Relaxed structures from a DFT study of interstitial Zn at the Ga core of the 30° Shockley partial in GaAs (F-43m)

They can include metastable forms and reference structures, such as a clean host or a free molecule. Learned potentials proposed many of the starting structures, and made any amorphous part.

The defect in the perfect supercell (As288Ga288Zn, charge +1, net moment 1 μB), relaxed in r2SCAN:
577
Lattice="20.8284 -19.6372 0 20.8284 19.6372 0 0 0 16.0337" pbc="T T T"
As 20.828 -17.181 0
Ga 23.142 -16.366 0
As 16.2 -13.907 0
As 23.138 -13.911 0
Ga 18.513 -13.09 0
Ga 25.45 -13.095 0.003
As 11.572 -10.636 -0.001
As 18.512 -10.637 0
As 25.436 -10.639 0.005
Ga 13.886 -9.819 -0.001
Ga 20.824 -9.818 0
Ga 27.737 -9.812 0.025
As 13.886 -7.365 -0.001
As 20.826 -7.365 -0.001
As 27.76 -7.361 0.002
Ga 9.259 -6.547 -0.001
Ga 16.199 -6.547 -0.001
Ga 23.137 -6.544 0
Ga 30.066 -6.531 0.023
As 9.258 -4.092 0
As 16.2 -4.093 -0.001
As 23.14 -4.09 -0.001
As 30.079 -4.081 0.002
As 37.033 -4.081 0.002
Ga 4.632 -3.273 0
Ga 11.572 -3.277 0
Ga 18.513 -3.276 -0.001
Ga 25.452 -3.269 0
Ga 32.383 -3.242 0.025
As 4.629 -0.819 0
As 11.572 -0.822 0
As 18.515 -0.821 -0.001
As 25.455 -0.816 -0.001
As 32.395 -0.796 0.005
As 39.345 -0.813 0
Ga 0.004 0.002 0
Ga 6.943 -0.005 0
Ga 13.886 -0.008 0
Ga 20.828 -0.001 -0.001
Ga 27.767 0.005 0
Ga 34.716 0.01 0.003
As 13.887 2.448 0.001
As 6.94 2.45 0
As 20.829 2.453 -0.001
As 27.77 2.458 -0.001
As 34.714 2.461 0
Ga 9.255 3.261 0
Ga 16.202 3.26 0
Ga 23.143 3.273 -0.001
Ga 30.084 3.278 0
Ga 37.03 3.277 0
As 9.25 5.72 0.002
As 16.207 5.719 0.002
As 23.145 5.727 -0.001
As 30.085 5.731 -0.001
Ga 11.569 6.514 0.002
Ga 18.522 6.541 0
Ga 25.459 6.547 -0.001
Ga 32.4 6.548 -0.001
As 11.559 8.985 0.018
As 18.525 8.997 0.003
As 25.46 9.001 -0.001
Ga 20.842 9.821 0
Ga 27.774 9.82 -0.001
As 13.897 12.291 0.018
As 20.835 12.274 0.001
As 27.773 12.274 -0.001
Ga 16.23 13.106 0.002
Ga 23.151 13.094 0
As 23.146 15.547 0
Ga 18.524 16.372 0
Ga 13.951 9.773 0.108
Ga 19.671 -16.363 2.004
As 19.669 -13.91 2.004
As 26.61 -13.912 2.005
Ga 15.043 -13.09 2.004
Ga 21.982 -13.092 2.005
As 15.042 -10.636 2.004
As 21.976 -10.638 2.006
As 28.919 -10.639 2.008
Ga 10.416 -9.818 2.003
Ga 17.355 -9.819 2.004
Ga 24.285 -9.817 2.01
Ga 31.224 -9.809 2.027
As 10.415 -7.364 2.004
As 17.356 -7.365 2.004
As 24.293 -7.363 2.005
As 31.235 -7.358 2.012
Ga 12.729 -6.547 2.004
Ga 19.669 -6.547 2.004
Ga 26.603 -6.54 2.009
Ga 33.542 -6.531 2.027
As 5.788 -4.091 2.004
As 12.729 -4.093 2.004
As 19.67 -4.093 2.003
As 26.609 -4.088 2.005
As 33.556 -4.08 2.008
Ga 8.102 -3.275 2.004
Ga 15.043 -3.277 2.004
Ga 21.983 -3.272 2.004
Ga 28.92 -3.264 2.009
Ga 35.874 -3.264 2.008
As 1.159 -0.817 2.004
As 8.1 -0.82 2.004
As 15.043 -0.822 2.004
As 21.985 -0.818 2.003
As 28.925 -0.812 2.005
As 35.872 -0.813 2.005
Ga 3.474 0 2.004
Ga 10.415 -0.006 2.004
Ga 17.358 -0.006 2.004
Ga 24.297 0.002 2.004
Ga 31.236 0.014 2.01
Ga 38.188 0.004 2.005
As 10.414 2.45 2.005
As 17.36 2.449 2.005
As 3.471 2.454 2.004
As 24.3 2.455 2.003
As 31.24 2.464 2.006
As 38.185 2.457 2.004
Ga 5.784 3.269 2.005
Ga 12.729 3.26 2.005
Ga 19.673 3.269 2.004
Ga 26.613 3.275 2.004
Ga 33.556 3.278 2.005
As 12.729 5.719 2.01
As 19.676 5.725 2.004
As 26.615 5.729 2.003
As 33.557 5.73 2.004
Ga 8.094 6.541 2.008
Ga 15.051 6.507 2.015
Ga 21.991 6.545 2.004
Ga 28.929 6.548 2.003
As 21.992 9 2.005
As 28.93 9.002 2.003
Ga 17.397 9.825 2.015
Ga 24.307 9.82 2.004
As 17.366 12.276 2.01
As 24.304 12.274 2.004
Ga 19.684 13.096 2.005
Ga 26.618 13.092 2.004
As 19.676 15.549 2.005
Ga 21.992 16.367 2.004
As 15.093 8.965 2.08
As 20.828 -17.182 4.008
Ga 23.142 -16.365 4.008
As 16.199 -13.909 4.008
As 23.14 -13.91 4.008
Ga 18.512 -13.091 4.008
Ga 25.453 -13.092 4.009
As 11.571 -10.636 4.008
As 18.51 -10.637 4.009
As 25.45 -10.637 4.009
Ga 13.885 -9.819 4.008
Ga 20.822 -9.818 4.01
Ga 27.761 -9.816 4.013
As 13.885 -7.365 4.008
As 20.825 -7.364 4.008
As 27.765 -7.362 4.01
Ga 9.26 -6.546 4.008
Ga 16.199 -6.548 4.008
Ga 23.136 -6.544 4.009
Ga 30.073 -6.537 4.016
As 9.258 -4.092 4.008
As 16.2 -4.093 4.008
As 23.139 -4.09 4.008
As 30.081 -4.085 4.01
As 37.03 -4.087 4.009
Ga 4.632 -3.272 4.008
Ga 11.572 -3.276 4.008
Ga 18.513 -3.277 4.007
Ga 25.451 -3.269 4.009
Ga 32.394 -3.263 4.013
As 4.63 -0.818 4.008
As 11.572 -0.821 4.008
As 18.515 -0.823 4.007
As 25.454 -0.816 4.008
As 32.398 -0.811 4.009
As 39.344 -0.816 4.008
Ga 0.003 0.002 4.008
Ga 6.944 -0.002 4.008
Ga 13.886 -0.007 4.008
Ga 20.828 -0.002 4.008
Ga 27.767 0.005 4.009
Ga 34.713 0.005 4.009
As 13.887 2.449 4.01
As 6.942 2.453 4.008
As 20.83 2.453 4.007
As 27.77 2.458 4.008
As 34.714 2.458 4.008
Ga 9.256 3.268 4.009
Ga 16.204 3.257 4.012
Ga 23.144 3.273 4.007
Ga 30.083 3.28 4.01
Ga 37.028 3.275 4.008
As 9.255 5.725 4.009
As 16.209 5.712 4.018
As 23.146 5.727 4.007
As 30.085 5.732 4.009
Ga 11.567 6.54 4.011
Ga 18.522 6.541 4.009
Ga 25.46 6.547 4.007
Ga 32.4 6.548 4.008
As 11.57 8.997 4.013
As 18.532 8.997 4.018
As 25.462 9.001 4.007
Ga 13.878 9.825 4.033
Ga 20.845 9.82 4.012
Ga 27.776 9.82 4.007
As 13.889 12.276 4.013
As 20.835 12.274 4.01
As 27.774 12.274 4.008
Ga 16.204 13.098 4.011
Ga 23.15 13.094 4.008
As 23.146 15.547 4.008
Ga 18.519 16.369 4.009
Ga 19.671 -16.363 6.012
As 19.67 -13.91 6.012
As 26.612 -13.911 6.012
Ga 15.042 -13.091 6.012
Ga 21.983 -13.091 6.012
As 15.04 -10.637 6.012
As 21.981 -10.637 6.012
As 28.923 -10.637 6.012
Ga 10.416 -9.818 6.012
Ga 17.353 -9.819 6.012
Ga 24.292 -9.817 6.012
Ga 31.233 -9.815 6.012
As 10.415 -7.364 6.012
As 17.355 -7.365 6.012
As 24.294 -7.363 6.012
As 31.239 -7.361 6.012
Ga 12.729 -6.547 6.012
Ga 19.668 -6.546 6.012
Ga 26.605 -6.541 6.012
Ga 33.551 -6.538 6.012
As 5.788 -4.09 6.012
As 12.729 -4.093 6.012
As 19.67 -4.092 6.012
As 26.61 -4.088 6.012
As 33.556 -4.085 6.012
Ga 8.102 -3.274 6.012
Ga 15.043 -3.277 6.012
Ga 21.982 -3.272 6.012
Ga 28.921 -3.265 6.012
Ga 35.871 -3.267 6.012
As 1.159 -0.817 6.012
As 8.101 -0.819 6.012
As 15.044 -0.823 6.012
As 21.984 -0.818 6.012
As 28.925 -0.813 6.012
As 35.872 -0.815 6.012
Ga 3.473 0 6.012
Ga 10.415 -0.004 6.012
Ga 17.359 -0.011 6.012
Ga 24.297 0.002 6.012
Ga 31.239 0.007 6.012
Ga 38.187 0.003 6.012
As 17.363 2.443 6.012
As 3.471 2.454 6.012
As 10.414 2.452 6.012
As 24.299 2.456 6.012
As 31.241 2.46 6.012
As 38.185 2.456 6.012
Ga 5.785 3.271 6.012
Ga 12.728 3.265 6.012
Ga 19.675 3.268 6.012
Ga 26.613 3.276 6.012
Ga 33.556 3.276 6.012
As 12.728 5.723 6.012
As 19.678 5.723 6.012
As 26.615 5.73 6.012
As 33.556 5.729 6.012
Ga 8.095 6.544 6.012
Ga 15.042 6.537 6.012
Ga 21.992 6.545 6.012
Ga 28.928 6.55 6.012
As 15.052 8.995 6.012
As 22 8.999 6.012
As 28.93 9.003 6.012
Ga 17.366 9.823 6.012
Ga 24.311 9.82 6.012
As 17.362 12.276 6.012
As 24.305 12.274 6.012
Ga 19.679 13.095 6.012
Ga 26.619 13.093 6.012
As 19.674 15.548 6.012
Ga 21.99 16.367 6.012
As 20.828 -17.182 8.016
Ga 23.142 -16.365 8.016
As 16.199 -13.909 8.016
As 23.14 -13.91 8.016
Ga 18.512 -13.091 8.016
Ga 25.453 -13.092 8.015
As 11.571 -10.636 8.016
As 18.51 -10.637 8.015
As 25.45 -10.637 8.015
Ga 13.885 -9.819 8.016
Ga 20.822 -9.818 8.014
Ga 27.761 -9.816 8.011
As 13.885 -7.365 8.016
As 20.825 -7.364 8.016
As 27.765 -7.362 8.015
Ga 9.26 -6.546 8.016
Ga 16.199 -6.548 8.017
Ga 23.136 -6.544 8.015
Ga 30.073 -6.537 8.008
As 9.258 -4.092 8.016
As 16.2 -4.093 8.017
As 23.139 -4.09 8.016
As 30.081 -4.085 8.015
As 37.03 -4.087 8.015
Ga 4.632 -3.272 8.016
Ga 11.572 -3.276 8.016
Ga 18.513 -3.277 8.017
Ga 25.451 -3.269 8.015
Ga 32.394 -3.263 8.012
As 4.63 -0.818 8.016
As 11.572 -0.821 8.016
As 18.515 -0.823 8.017
As 25.454 -0.816 8.016
As 32.398 -0.811 8.015
As 39.344 -0.816 8.016
Ga 0.003 0.002 8.016
Ga 6.944 -0.002 8.016
Ga 13.886 -0.007 8.016
Ga 20.828 -0.002 8.017
Ga 27.767 0.005 8.015
Ga 34.713 0.005 8.015
As 13.887 2.449 8.015
As 6.942 2.453 8.016
As 20.83 2.453 8.017
As 27.77 2.458 8.016
As 34.714 2.458 8.016
Ga 9.256 3.268 8.016
Ga 16.204 3.257 8.012
Ga 23.144 3.273 8.017
Ga 30.083 3.28 8.014
Ga 37.028 3.275 8.016
As 9.255 5.725 8.015
As 16.209 5.712 8.007
As 23.146 5.727 8.017
As 30.085 5.732 8.016
Ga 11.567 6.54 8.013
Ga 18.522 6.541 8.015
Ga 25.46 6.547 8.017
Ga 32.4 6.548 8.016
As 11.57 8.997 8.012
As 18.532 8.997 8.007
As 25.462 9.001 8.017
Ga 13.877 9.825 7.991
Ga 20.845 9.82 8.012
Ga 27.776 9.82 8.017
As 13.889 12.276 8.012
As 20.835 12.274 8.015
As 27.774 12.274 8.016
Ga 16.204 13.098 8.013
Ga 23.15 13.094 8.016
As 23.146 15.547 8.016
Ga 18.519 16.369 8.016
As 15.093 8.965 9.944
Ga 19.671 -16.363 10.02
As 19.669 -13.91 10.02
As 26.61 -13.912 10.019
Ga 15.043 -13.09 10.02
Ga 21.982 -13.092 10.019
As 15.042 -10.636 10.02
As 21.976 -10.638 10.018
As 28.919 -10.639 10.016
Ga 10.416 -9.818 10.021
Ga 17.355 -9.819 10.02
Ga 24.285 -9.817 10.014
Ga 31.224 -9.809 9.997
As 10.415 -7.364 10.021
As 17.356 -7.365 10.021
As 24.293 -7.363 10.019
As 31.235 -7.358 10.012
Ga 12.729 -6.547 10.021
Ga 19.669 -6.547 10.021
Ga 26.603 -6.54 10.015
Ga 33.542 -6.531 9.997
As 5.788 -4.091 10.02
As 12.729 -4.093 10.021
As 19.67 -4.093 10.021
As 26.609 -4.088 10.019
As 33.556 -4.08 10.017
Ga 8.102 -3.275 10.02
Ga 15.043 -3.277 10.021
Ga 21.983 -3.272 10.021
Ga 28.92 -3.264 10.015
Ga 35.874 -3.264 10.017
As 1.159 -0.817 10.02
As 8.1 -0.82 10.02
As 15.043 -0.822 10.02
As 21.985 -0.818 10.021
As 28.925 -0.812 10.019
As 35.872 -0.813 10.019
Ga 3.474 0 10.02
Ga 10.415 -0.006 10.02
Ga 17.358 -0.006 10.021
Ga 24.297 0.002 10.021
Ga 31.236 0.014 10.014
Ga 38.188 0.004 10.02
As 10.414 2.45 10.019
As 17.36 2.449 10.02
As 3.471 2.454 10.02
As 24.3 2.455 10.021
As 31.24 2.464 10.018
As 38.185 2.457 10.02
Ga 5.784 3.269 10.02
Ga 12.729 3.26 10.019
Ga 19.673 3.269 10.021
Ga 26.613 3.275 10.021
Ga 33.556 3.278 10.019
As 12.729 5.719 10.015
As 19.676 5.725 10.02
As 26.615 5.729 10.021
As 33.557 5.73 10.02
Ga 8.094 6.541 10.017
Ga 15.051 6.507 10.01
Ga 21.991 6.545 10.02
Ga 28.929 6.548 10.021
As 21.992 9 10.019
As 28.93 9.002 10.021
Ga 17.397 9.825 10.009
Ga 24.307 9.82 10.02
As 17.366 12.276 10.015
As 24.304 12.274 10.02
Ga 19.684 13.096 10.019
Ga 26.618 13.092 10.02
As 19.676 15.549 10.019
Ga 21.991 16.367 10.02
Ga 13.952 9.772 11.916
As 20.828 -17.181 12.024
Ga 23.142 -16.366 12.024
As 16.2 -13.907 12.024
As 23.138 -13.911 12.024
Ga 18.513 -13.09 12.024
Ga 25.45 -13.095 12.021
As 11.572 -10.636 12.025
As 18.512 -10.637 12.025
As 25.436 -10.64 12.019
Ga 13.886 -9.819 12.025
Ga 20.824 -9.818 12.024
Ga 27.737 -9.812 11.999
As 13.886 -7.365 12.025
As 20.826 -7.365 12.025
As 27.76 -7.361 12.023
Ga 9.259 -6.547 12.025
Ga 16.199 -6.547 12.025
Ga 23.137 -6.544 12.024
Ga 30.066 -6.531 12.002
As 9.258 -4.092 12.025
As 16.2 -4.093 12.025
As 23.14 -4.09 12.025
As 30.079 -4.081 12.023
As 37.033 -4.081 12.022
Ga 4.632 -3.273 12.024
Ga 11.572 -3.277 12.025
Ga 18.513 -3.276 12.025
Ga 25.452 -3.269 12.024
Ga 32.383 -3.241 11.999
As 4.629 -0.819 12.024
As 11.572 -0.822 12.024
As 18.515 -0.821 12.025
As 25.455 -0.816 12.025
As 32.395 -0.796 12.019
As 39.345 -0.813 12.024
Ga 0.004 0.002 12.024
Ga 6.943 -0.005 12.024
Ga 13.886 -0.008 12.024
Ga 20.828 -0.002 12.025
Ga 27.767 0.005 12.024
Ga 34.716 0.01 12.021
As 13.887 2.448 12.024
As 6.94 2.45 12.024
As 20.829 2.453 12.025
As 27.77 2.458 12.025
As 34.714 2.461 12.024
Ga 9.255 3.261 12.024
Ga 16.202 3.26 12.024
Ga 23.143 3.273 12.025
Ga 30.084 3.278 12.024
Ga 37.03 3.277 12.024
As 9.25 5.72 12.022
As 16.207 5.718 12.022
As 23.145 5.727 12.025
As 30.085 5.731 12.025
Ga 11.569 6.513 12.023
Ga 18.522 6.54 12.024
Ga 25.459 6.547 12.025
Ga 32.4 6.548 12.025
As 11.559 8.984 12.007
As 18.525 8.997 12.022
As 25.46 9.001 12.025
Ga 20.842 9.821 12.024
Ga 27.774 9.82 12.025
As 13.898 12.291 12.006
As 20.835 12.275 12.024
As 27.773 12.274 12.025
Ga 16.231 13.105 12.023
Ga 23.151 13.094 12.024
As 23.146 15.547 12.024
Ga 18.524 16.372 12.024
Ga 19.674 -16.36 14.029
As 19.671 -13.907 14.029
As 26.597 -13.923 14.029
Ga 15.043 -13.09 14.029
Ga 21.984 -13.091 14.029
As 28.827 -10.672 14.029
As 15.042 -10.636 14.029
As 21.98 -10.637 14.029
Ga 31.105 -9.867 14.029
Ga 10.416 -9.818 14.029
Ga 17.355 -9.819 14.029
Ga 24.29 -9.816 14.029
As 10.415 -7.364 14.029
As 17.356 -7.365 14.029
As 24.294 -7.362 14.029
As 31.22 -7.347 14.029
Ga 12.729 -6.547 14.029
Ga 19.669 -6.546 14.029
Ga 26.604 -6.54 14.029
Ga 33.557 -6.399 14.029
As 5.787 -4.091 14.029
As 12.729 -4.093 14.029
As 19.67 -4.092 14.029
As 26.61 -4.088 14.029
As 33.557 -3.983 14.029
Ga 8.102 -3.275 14.029
Ga 15.043 -3.277 14.029
Ga 21.983 -3.272 14.029
Ga 28.92 -3.264 14.029
Ga 35.902 -3.242 14.029
As 1.158 -0.818 14.029
As 8.1 -0.821 14.029
As 15.043 -0.822 14.029
As 21.985 -0.818 14.029
As 28.925 -0.813 14.029
As 35.878 -0.797 14.029
Ga 3.472 -0.004 14.029
Ga 10.414 -0.008 14.029
Ga 17.358 -0.006 14.029
Ga 24.298 0.002 14.029
Ga 31.237 0.01 14.029
Ga 38.195 0.013 14.029
As 3.466 2.45 14.029
As 10.412 2.449 14.029
As 17.359 2.45 14.029
As 24.3 2.456 14.029
As 31.241 2.461 14.029
As 38.188 2.463 14.029
Ga 5.779 3.26 14.029
Ga 12.728 3.255 14.029
Ga 19.673 3.269 14.029
Ga 26.613 3.275 14.029
Ga 33.556 3.277 14.029
As 12.728 5.714 14.029
As 19.675 5.725 14.029
As 26.615 5.729 14.029
As 33.557 5.73 14.029
Ga 8.082 6.508 14.029
Ga 15.046 6.512 14.029
Ga 21.99 6.545 14.029
Ga 28.929 6.548 14.029
As 15.068 8.983 14.029
As 21.991 9 14.029
As 28.93 9.002 14.029
Ga 17.39 9.827 14.029
Ga 24.306 9.82 14.029
Zn 12.719 10.644 14.028
As 17.37 12.278 14.029
As 24.304 12.274 14.029
Ga 19.688 13.098 14.029
Ga 26.618 13.092 14.029
As 19.676 15.55 14.029
Ga 21.992 16.366 14.029
